Relaxed structures: amorphous Zr47Si29Y24 oxide

A learned potential made each cell by melting and quenching, and DFT then relaxed it at 0 K.

A cell of the glass, with its volume free (O64Si10Y8Zr16), relaxed in r2SCAN+rVV10:
98
Lattice="10.8404 0 0 0 10.8404 0 0 0 10.8404" pbc="T T T"
O 10.058 2.16 0.142
O 10.55 10.385 0.223
O 6.955 6.032 0.591
Si 7.028 4.392 0.751
O 9.932 7.276 1.01
O 6.381 1.25 1.144
O 8.528 4.036 1.21
O 0.293 4.203 1.205
O 1.843 9.208 1.164
O 2.038 6.208 1.311
Zr 6.69 9.983 1.256
Si 9.894 3.178 1.359
O 3.444 3.881 1.382
O 5.336 8.334 1.401
Zr 3.308 7.785 1.603
O 6.021 4.009 1.94
O 8.46 10.835 1.922
Zr 0.269 6.106 2.136
O 4.552 6.14 2.345
O 7.763 8.474 2.341
Y 9.913 9.285 2.31
Si 4.495 4.491 2.391
O 9.739 2.468 2.806
Zr 6.563 7.013 2.809
Y 7.494 1.461 3.197
O 0.657 7.779 3.152
O 5.879 10.607 3.275
O 0.826 10.702 3.337
O 8.112 5.868 3.432
O 3.199 8.786 3.395
Si 2.189 9.995 3.905
O 3.268 0.386 4.042
O 1.6 2.953 3.988
O 4.494 4.154 3.985
O 10.807 5.443 4.117
Zr 0.158 1.658 4.315
Si 4.848 0.19 4.449
O 7.386 3.314 4.412
O 9.69 8.831 4.548
O 5.858 7.416 4.614
O 8.997 0.522 4.701
Zr 8.848 4.713 4.863
O 5.454 1.595 5.032
O 2.143 6.332 5.13
Zr 0.287 7.421 5.117
Zr 1.597 4.379 5.34
O 1.718 9.254 5.317
Zr 5.672 3.533 5.445
Y 3.793 7.779 5.433
O 10.24 3.237 5.487
Si 8.977 9.941 5.508
O 4.745 9.985 5.711
O 9.45 6.41 6.128
O 7.598 9.349 6.099
O 0.777 1.255 6.27
O 7.313 4.922 6.306
O 3.313 4.013 6.443
Y 6.949 7.196 6.538
O 4.781 6.177 6.714
O 9.828 10.038 6.891
O 0.629 4.548 7.208
O 0.85 7.605 7.209
Y 1.118 10.117 7.339
Si 4.189 4.885 7.516
O 3.379 8.597 7.547
Zr 10.756 2.572 7.576
O 5.461 3.817 7.66
Zr 4.798 10.256 7.73
O 8.845 2.994 7.886
Zr 10.417 6.165 8.012
O 6.075 8.705 8.039
O 2.989 0.492 8.119
O 6.255 0.719 8.061
Zr 7.439 4.346 8.363
Y 8.056 9.821 8.362
O 6.889 6.288 8.749
O 9.271 7.836 8.671
O 10.574 0.812 8.805
Zr 2.336 7.415 8.833
O 3.46 5.425 8.863
O 1.645 2.737 9.044
O 9.135 5.238 9.338
Si 2.706 1.523 9.366
O 1.357 9.183 9.396
O 0.941 6.126 9.541
O 4.096 2.184 9.847
O 8.212 0.532 9.966
Y 5.628 7.709 9.96
Zr 5.975 1.421 10.057
Si 9.782 0.778 10.23
O 6.724 3.578 10.203
O 5.406 10.299 10.22
Zr 8.625 6.99 10.372
O 3.522 7.704 10.399
O 7.544 8.71 10.478
O 2.089 0.623 10.588
Y 2.168 4.417 10.606
Si 1.325 10.053 10.767

A cell of the glass, with its volume free (O64Si10Y8Zr16), relaxed in r2SCAN+rVV10:
98
Lattice="10.8166 0 0 0 10.8166 0 0 0 10.8166" pbc="T T T"
O 4.179 1.151 0
O 1.989 9.892 0.044
O 2.757 3.371 0.128
O 4.267 8.041 0.193
Zr 7.484 5.01 0.32
Zr 10.253 6.529 0.287
O 9.962 8.625 0.341
O 8.095 10.733 0.407
O 6.409 3.081 0.985
O 9.715 2.421 1.197
O 5.802 5.979 1.346
O 6.473 8.579 1.333
Si 5.261 7.539 1.356
O 2.609 5.506 1.63
O 9.008 5.484 1.608
Zr 0.622 9.45 1.614
Si 2.643 3.871 1.692
O 0.846 0.808 1.821
O 5.593 0.111 2.041
O 0.341 7.295 2.127
Si 0.042 2.175 2.308
O 1.262 3.284 2.293
O 4.02 3.482 2.446
Zr 5.785 2.058 2.721
Y 7.656 9.986 2.706
O 4.357 7.451 2.754
O 2.181 8.996 2.787
Zr 4.91 5.315 3.217
O 10.12 9.867 3.157
Zr 2.092 6.913 3.267
Y 4.136 9.893 3.413
Y 9.607 6.368 3.575
O 8.004 7.837 3.585
O 7.263 1.223 3.777
O 10.248 2.295 3.829
O 6.119 3.823 3.869
O 4.348 1.243 4.048
O 0.77 5.725 4.204
O 3.346 5.511 4.348
O 5.942 9.071 4.268
O 8.808 4.552 4.481
O 6.255 6.209 4.602
Si 6.797 7.759 4.661
Si 9.99 9.688 4.78
Si 9.722 3.31 5.009
O 8.45 10.136 4.971
O 10.179 8.097 5.165
O 2.104 7.764 5.31
O 3.379 10.149 5.617
Zr 6.876 4.236 5.711
Zr 7.584 0.864 5.939
Y 1.858 4.93 5.924
O 0.105 10.468 5.866
Zr 4.343 1.264 5.993
O 8.547 2.674 5.988
O 6.036 2.393 6.072
O 2.723 2.565 6.136
O 0.044 3.674 6.084
Si 3.11 8.649 6.227
O 7.295 7.9 6.251
O 4.528 7.956 6.499
O 5.889 10.761 6.608
O 5.395 4.925 6.979
O 8.195 5.421 7.046
Zr 0.276 8.02 7.002
O 0.585 6.138 7.365
Si 7.852 6.93 7.495
O 8.65 0.227 7.608
O 2.23 8.696 7.614
Zr 5.786 9.065 7.65
Zr 10.638 0.606 7.783
Si 2.63 2.594 7.769
O 9.144 7.759 7.998
O 2.033 4.03 8.133
O 4.167 2.3 8.205
Y 9.952 4.446 8.254
O 1.764 1.35 8.375
Si 5.228 5.729 8.376
O 6.418 6.915 8.352
O 0.007 9.484 8.428
O 9.98 2.36 8.603
O 3.808 6.46 8.72
O 4.422 9.714 8.901
O 7.103 9.266 9.152
O 6.711 1.421 9.587
O 5.562 4.729 9.643
Zr 2.836 8.524 9.641
Zr 9.058 9.506 9.609
O 8.256 3.755 9.823
Y 2.29 5.306 9.896
O 10.294 0.409 9.961
Zr 5.265 2.616 10.01
O 0.161 4.943 10.137
O 8.5 6.395 10.095
Zr 8.756 1.813 10.307
O 1.399 7.271 10.252
Y 1.959 1.205 10.628
Y 5.844 10.319 10.691

A cell of the glass, with its volume free (O64Si10Y8Zr16), relaxed in r2SCAN+rVV10:
98
Lattice="10.8612 0 0 0 10.8612 0 0 0 10.8612" pbc="T T T"
O 7.489 5.737 0.125
O 4.201 5.941 0.439
Y 7.96 1.956 0.515
O 7.23 10.622 0.553
O 9.353 3.598 0.762
Zr 5.731 4.665 0.837
O 3.989 3.541 0.992
Si 8.329 6.818 0.997
Y 2.26 4.854 1.068
O 4.575 0.258 1.292
O 9.592 9.844 1.261
O 6.3 2.815 1.531
Si 0.193 9.2 1.5
O 3.733 8.559 1.644
O 7.62 8.002 1.772
Si 9.748 4.397 2.067
O 9.161 5.946 2.132
O 0.178 7.762 2.257
Si 4.407 9.863 2.33
Zr 4.353 2.154 2.384
O 0.454 4.426 2.371
O 1.233 10.027 2.352
Zr 7.879 9.865 2.547
O 5.907 5.46 2.63
O 8.539 1.093 2.695
O 2.371 2.213 2.661
O 5.887 9.673 3.031
O 2.716 5.779 3.193
O 8.803 3.694 3.29
Y 2.332 7.99 3.36
O 3.471 10.23 3.637
Y 1.46 0.668 3.821
Si 9.13 2.123 3.785
O 3.915 3.67 4.009
O 9.027 9.212 3.989
O 5.347 1.426 4.14
O 10.7 2.134 4.068
Zr 9.802 7.36 4.109
Zr 4.62 5.641 4.153
Y 1.562 3.912 4.335
O 4.202 7.648 4.585
O 7.871 6.646 4.719
O 10.255 5.376 4.808
O 0.832 7.948 4.916
Zr 7.953 4.756 5.046
O 8.241 2.178 5.154
Y 5.216 10.081 5.186
O 6.035 4.328 5.265
O 2.54 2.045 5.484
Zr 4.688 2.605 5.596
O 0.814 10.724 5.825
O 7.286 10.636 5.938
O 3.725 5.585 6.139
O 9.721 7.637 6.28
Si 7.793 1.217 6.418
O 4.425 0.661 6.585
O 1.255 4.466 6.597
O 2.758 9.199 6.597
Zr 3.909 7.55 6.736
O 5.62 8.492 6.703
Zr 0.53 8.939 6.733
Zr 10.566 5.654 6.82
Zr 2.468 0.545 6.935
O 8.72 4.625 6.922
O 6.672 2.19 7.134
Y 7.75 8.476 7.122
O 9.099 1.048 7.362
O 4.579 3.311 7.644
O 1.068 7.108 7.754
Y 2.927 4.687 8.035
O 7.42 6.667 8.2
O 2.568 1.95 8.367
O 1.265 10.303 8.419
Si 5.829 2.72 8.504
O 9.897 8.854 8.535
O 3.699 6.763 8.614
O 0.088 2.397 8.699
Si 9.487 1.77 8.759
O 7.231 9.838 8.909
Zr 8.052 5.058 8.955
O 10.097 5.584 8.961
O 8.381 2.846 9.201
O 6.206 4.037 9.438
O 5.702 1.459 9.499
Si 1.495 2.307 9.509
Zr 0.172 7.236 9.594
O 9.447 0.674 9.968
O 1.854 3.799 9.997
O 3.312 9.848 9.978
Si 1.768 10.374 9.956
Zr 8.795 9.634 10.093
Zr 5.573 10.396 10.205
O 5.539 8.447 10.36
O 1.522 1.021 10.549
Zr 3.765 7.644 10.475
O 1.713 6.719 10.712
O 9.312 7.556 10.762
O 0.79 9.251 10.763

A cell of the glass, with its volume free (O64Si10Y8Zr16), relaxed in r2SCAN+rVV10:
98
Lattice="10.8343 0 0 0 10.8343 0 0 0 10.8343" pbc="T T T"
O 0.096 9.672 0.036
O 9.348 0.914 0.101
Zr 1.743 2.959 0.155
O 2.836 4.574 0.195
O 6.195 5.8 0.214
Si 4.138 8.751 0.197
O 8.187 7.958 0.309
O 5.363 3.059 0.483
O 3.121 1.573 0.752
O 8.667 3.277 0.935
Y 2.247 6.553 1.03
O 5.502 8.634 1.114
O 2.845 8.919 1.156
O 5.608 0.715 1.319
Si 4.548 1.979 1.366
O 0.123 7.346 1.397
O 0.636 2.842 1.954
Zr 6.207 6.653 2.049
Zr 9.645 1.578 2.106
Y 1.03 9.419 2.26
Zr 6.462 10.026 2.367
O 0.253 0.463 2.522
O 2.146 4.745 2.677
O 8.106 0.251 2.775
O 8.025 6.223 2.802
O 4.034 6.641 2.768
O 4.249 2.556 2.883
O 10.28 4.87 2.885
Si 0.764 3.993 3.11
O 5.863 4.947 3.136
Zr 9.885 6.867 3.108
O 1.647 7.486 3.274
O 6.472 8.267 3.449
Zr 3.979 4.545 3.633
O 9.875 8.886 3.63
O 9.197 2.439 3.942
Si 3.042 7.224 4.008
Y 7.856 4.299 4.064
O 5.788 10.676 4.145
O 6.659 2.425 4.201
O 0.896 3.504 4.672
O 3.721 8.52 4.703
Zr 4.695 1.693 4.832
Zr 7.656 0.833 4.908
O 3.152 0.515 5.048
O 2.962 5.905 4.979
O 10.194 6.432 4.962
O 1.038 9.541 5.087
Si 10.256 9.538 5.095
O 9.768 0.262 5.211
O 3.796 3.47 5.354
Zr 5.917 8.623 5.38
Zr 10.207 2.417 5.744
O 7.49 7.07 5.943
O 6.44 4.557 6.046
O 9.18 4.1 6.078
O 7.336 9.923 6.108
Zr 2.695 9.802 6.159
O 5.159 6.946 6.299
O 5.846 1.485 6.45
O 9.672 8.706 6.372
Y 2.142 4.426 6.48
O 8.431 1.755 6.656
Zr 9.483 6.606 6.743
Si 6.475 6.02 6.821
O 4.682 9.587 6.888
O 0.929 2.397 7.159
Zr 7.38 3.289 7.42
O 0.569 5.966 7.367
O 2.241 8.134 7.618
O 2.617 0.377 7.761
O 7.925 5.549 7.808
Zr 8.155 9.595 7.96
O 2.96 5.707 8.205
Y 5.001 0.511 8.3
Si 1.787 1.633 8.323
Si 1.671 6.742 8.294
Y 4.424 7.777 8.285
O 5.712 5.846 8.387
O 9.199 7.734 8.616
O 6.683 8.267 8.561
O 9.851 10.5 8.612
O 5.892 2.787 8.766
O 7.067 0.194 9.008
O 2.777 2.768 8.952
O 8.468 3.312 9.231
Zr 7.397 6.655 9.637
O 0.887 1.174 9.662
Y 4.587 4.47 9.723
O 4.331 9.688 9.735
O 1.1 6.958 9.797
Si 10.441 0.144 10.012
O 0.066 3.754 10.254
O 9.138 5.656 10.382
O 3.916 7.217 10.435
Y 7.194 1.917 10.479
Si 9.334 4.042 10.454
Zr 10.081 7.798 10.474

A cell of the glass, with its volume free (O64Si10Y8Zr16), relaxed in r2SCAN+rVV10:
98
Lattice="10.792 0 0 0 10.792 0 0 0 10.792" pbc="T T T"
O 1.267 6.779 0.025
O 3.37 5.386 0.071
O 0.886 4.199 0.272
O 7.923 4.428 0.26
O 5.791 6.28 0.303
Si 4.221 6.779 0.278
Zr 0.538 2.069 0.39
O 5.025 3.353 0.53
Si 1.868 5.41 0.713
O 4.774 10.752 0.805
O 2.504 1.566 0.855
O 9.116 2.128 1.024
Si 6.099 9.879 1.123
O 9.335 8.793 1.23
O 7.345 0.047 1.51
O 0.242 0.423 1.466
Zr 6.272 4.546 1.59
O 3.751 7.545 1.643
O 10.087 6.27 1.692
Zr 1.811 10.116 1.705
Y 4.49 1.74 2.033
Si 10.115 7.819 2.211
O 1.979 5.304 2.32
O 6.593 2.723 2.451
O 5.78 8.979 2.528
O 0.725 8.63 2.617
Zr 8.183 1.438 2.772
O 4.751 5.332 2.88
O 2.964 0.028 3.202
O 7.426 5.175 3.294
O 9.786 3.119 3.39
Zr 4.568 7.284 3.459
O 3.206 2.681 3.678
Y 9.82 5.253 3.702
O 9.516 7.684 3.734
O 9.543 0.225 3.79
O 5.832 0.56 3.795
Zr 2.844 4.642 3.935
Si 5.958 9.756 3.997
O 7.357 9.199 4.542
Si 6.664 5.008 4.725
Zr 10.431 9.347 4.651
O 1.087 4.964 4.801
O 4.739 8.997 4.807
Zr 2.602 1.103 4.867
O 7.897 1.936 4.871
O 3.312 6.501 4.851
Y 10.113 1.929 5.098
O 5.572 3.86 5.112
O 5.949 6.454 5.088
O 0.828 0.229 5.439
O 1.095 8.263 5.486
Zr 6.089 1.854 5.61
O 7.954 4.758 5.725
O 10.031 6.166 5.914
O 4.164 0.86 5.974
O 1.844 2.571 6.158
Zr 1.317 6.52 6.293
O 9.464 9.524 6.444
Zr 7.587 8.81 6.493
O 6.621 10.698 6.576
Si 8.778 5.694 6.774
Zr 4.564 6.335 6.767
O 3.019 4.837 6.898
Y 4.22 9.685 7.041
O 9.843 2.095 7.271
O 7.889 6.897 7.317
O 3.032 7.546 7.302
O 5.625 8.02 7.349
Si 2.323 3.443 7.439
O 6.31 2.341 7.525
Y 0.076 10.748 7.933
O 9.232 4.714 8.006
O 0.889 3.898 8.124
O 2.271 9.98 8.092
Si 10.164 3.353 8.18
O 0.705 6.695 8.239
O 5.6 5.555 8.328
Zr 6.948 0.574 8.52
O 3.336 2.727 8.492
O 7.474 9.212 8.526
O 5.048 0.05 8.801
Y 5.297 3.552 9.155
Zr 6.493 7.387 9.236
Zr 1.912 8.12 9.155
O 8.919 0.287 9.26
O 10.72 9.002 9.308
O 0.955 1.299 9.437
Y 3.131 0.585 9.735
O 9.747 3.129 9.74
O 4.091 7.673 9.73
O 7.114 2.227 9.893
O 8.424 7.161 9.87
Y 10.086 5.843 10.154
Zr 8.912 9.234 10.15
Si 8.354 2.915 10.639
O 2.281 9.533 10.688
O 6.59 8.895 10.755

A cell of the glass, with its volume free (O64Si10Y8Zr16), relaxed in r2SCAN+rVV10:
98
Lattice="10.8679 0 0 0 10.8679 0 0 0 10.8679" pbc="T T T"
O 2.888 0.315 0.13
O 9.08 2.462 0.211
Zr 6.764 6.991 0.32
O 8.367 5.878 0.537
O 4.634 7.647 0.54
O 1.81 8.997 0.667
Si 1.495 7.396 0.81
Y 7.396 1.214 1.226
O 5.607 5.386 1.207
O 0.02 7.073 1.224
O 6.001 10.428 1.365
O 0.505 0.377 1.648
Y 0.134 2.712 1.559
O 4.019 1.981 1.73
O 2.56 6.93 2.05
Si 3.991 7.676 2.083
O 7.38 7.905 2.052
Y 2.677 0.118 2.401
O 9.857 4.4 2.515
Y 9.368 6.657 2.593
O 4.009 9.198 2.568
O 6.675 2.649 2.746
O 9.337 1.796 2.777
Si 5.768 5.505 2.835
Zr 6.282 9.371 2.95
O 5.097 7.032 3.149
O 1.781 2.329 3.275
O 7.317 5.346 3.336
Zr 10.194 10.623 3.284
Zr 4.783 2.574 3.397
O 7.751 10.716 3.422
Zr 8.43 3.497 3.574
O 4.761 4.546 3.629
O 9.974 8.651 3.583
O 1.328 9.982 3.87
O 4.358 0.668 4.138
O 0.155 6.316 4.302
Si 1.945 2.619 4.849
Zr 0.892 8.262 4.775
O 5.352 9.373 4.946
O 9.885 0.338 5.144
O 7.798 2.545 5.279
O 3.55 2.851 5.269
O 1.425 4.102 5.345
O 9.662 4.296 5.338
Si 0.184 5.142 5.395
Zr 7.981 0.443 5.502
Si 4.71 10.766 5.547
O 2.465 7.36 5.75
O 7.757 9.299 5.708
O 1.365 1.452 5.765
Y 4.44 7.824 6.28
O 5.855 0.712 6.409
O 3.468 10.252 6.455
O 9.117 7.226 6.611
O 0.687 9.097 6.555
O 7.11 4.758 6.899
O 0.309 5.824 6.9
Si 7.983 8.328 6.92
Zr 8.597 3.464 6.989
O 4.761 5.62 6.993
Zr 3.657 3.76 7.135
Zr 1.503 10.848 7.111
O 6.626 7.405 7.203
O 8.3 1.313 7.414
Si 6.235 5.836 7.688
Si 9.956 6.503 7.802
O 2.503 2.28 8.112
Y 1.788 7.485 8.088
O 10.382 3.047 8.155
O 8.462 9.24 8.169
O 2.504 4.986 8.298
O 5.037 3.122 8.352
O 9.079 5.307 8.421
O 3.973 7.817 8.45
O 0.015 0.225 8.457
Zr 6.351 1.557 8.54
O 10.633 7.424 8.88
O 2.07 9.712 8.899
O 7.887 3.084 8.965
O 4.84 0.401 9.159
Zr 9.528 1.495 9.228
Zr 1.3 3.519 9.22
O 6.151 5.887 9.327
Si 8.289 9.673 9.717
O 7.699 0.355 9.75
Y 4.018 9.426 9.976
Y 3.945 5.615 10.114
O 7.138 8.68 10.219
O 0.631 1.78 10.309
Zr 8.999 4.398 10.274
O 2.117 6.737 10.326
Zr 0.88 10.542 10.435
Zr 4.044 1.942 10.516
O 6.004 2.186 10.641
O 2.956 3.673 10.575
O 0.063 4.361 10.644
O 9.651 10.012 10.556
